Relaxed structures: P4/mmm MnPt(110) on Pm-3m MgPd(110)

6 cells of MnPt(110) on 6 of MgPd(110), with [1-10] along [1-12]; the film is strained by −0.6% and −3.7% in the plane and +2.3% along its normal. The learned potential PET-MAD placed the film on the substrate, for up to three pairs of terminations. DFT then relaxed up to 6 Å on each side of the interface, with the rest of the substrate held and the rest of the film rigid, and the same atoms of each slab alone.

The strained slab of P4/mmm MnPt(110) alone (36 Mn and 36 Pt atoms), relaxed in r2SCAN+rVV10:
72
Lattice="6.2844 4.4437 0 -6.2844 8.8875 0 0 0 24" pbc="T T F"
Mn 2.003 1.482 6.79
Mn 5.145 3.703 6.79
Mn -0.092 4.444 6.79
Mn 3.05 6.666 6.79
Mn -2.187 7.406 6.79
Mn 0.955 9.628 6.79
Pt -0.616 1.852 6.995
Pt 2.526 4.074 6.995
Pt -2.711 4.814 6.995
Pt 0.432 7.036 6.995
Pt -4.805 7.777 6.995
Pt -1.663 9.999 6.995
Mn 0.432 0.371 8.923
Mn 3.574 2.592 8.923
Mn -1.663 3.333 8.923
Mn 1.479 5.555 8.923
Mn -3.758 6.296 8.923
Mn -0.616 8.517 8.923
Pt 0.955 2.963 8.951
Pt 4.098 5.185 8.951
Pt -1.139 5.925 8.951
Pt 2.003 8.147 8.951
Pt -3.234 8.888 8.951
Pt -0.092 11.11 8.951
Mn 2.003 1.482 10.977
Pt -0.615 1.852 10.983
Mn 5.145 3.703 10.977
Pt 2.527 4.074 10.983
Mn -0.092 4.444 10.977
Pt -2.71 4.814 10.983
Mn 3.05 6.666 10.977
Pt 0.432 7.036 10.983
Mn -2.187 7.407 10.977
Pt -4.805 7.777 10.983
Mn 0.956 9.628 10.977
Pt -1.663 9.999 10.983
Mn 0.432 0.371 13.022
Mn 3.575 2.593 13.022
Pt 0.956 2.963 13.022
Mn -1.663 3.333 13.022
Pt 4.098 5.185 13.022
Mn 1.48 5.555 13.022
Pt -1.139 5.925 13.022
Mn -3.757 6.296 13.022
Pt 2.003 8.147 13.022
Mn -0.615 8.518 13.022
Pt -3.234 8.888 13.022
Pt -0.092 11.11 13.022
Mn 2.003 1.482 15.067
Pt -0.615 1.852 15.067
Mn 5.146 3.704 15.067
Pt 2.527 4.074 15.067
Mn -0.092 4.444 15.067
Pt -2.71 4.815 15.067
Mn 3.051 6.666 15.067
Pt 0.432 7.036 15.067
Mn -2.186 7.407 15.067
Pt -4.805 7.777 15.067
Mn 0.956 9.629 15.067
Pt -1.663 9.999 15.067
Mn 0.432 0.371 17.112
Mn 3.575 2.593 17.112
Pt 0.956 2.963 17.112
Mn -1.663 3.333 17.112
Pt 4.098 5.185 17.112
Mn 1.48 5.555 17.112
Pt -1.139 5.925 17.112
Mn -3.757 6.296 17.112
Pt 2.003 8.147 17.112
Mn -0.615 8.518 17.112
Pt -3.234 8.888 17.112
Pt -0.092 11.11 17.112
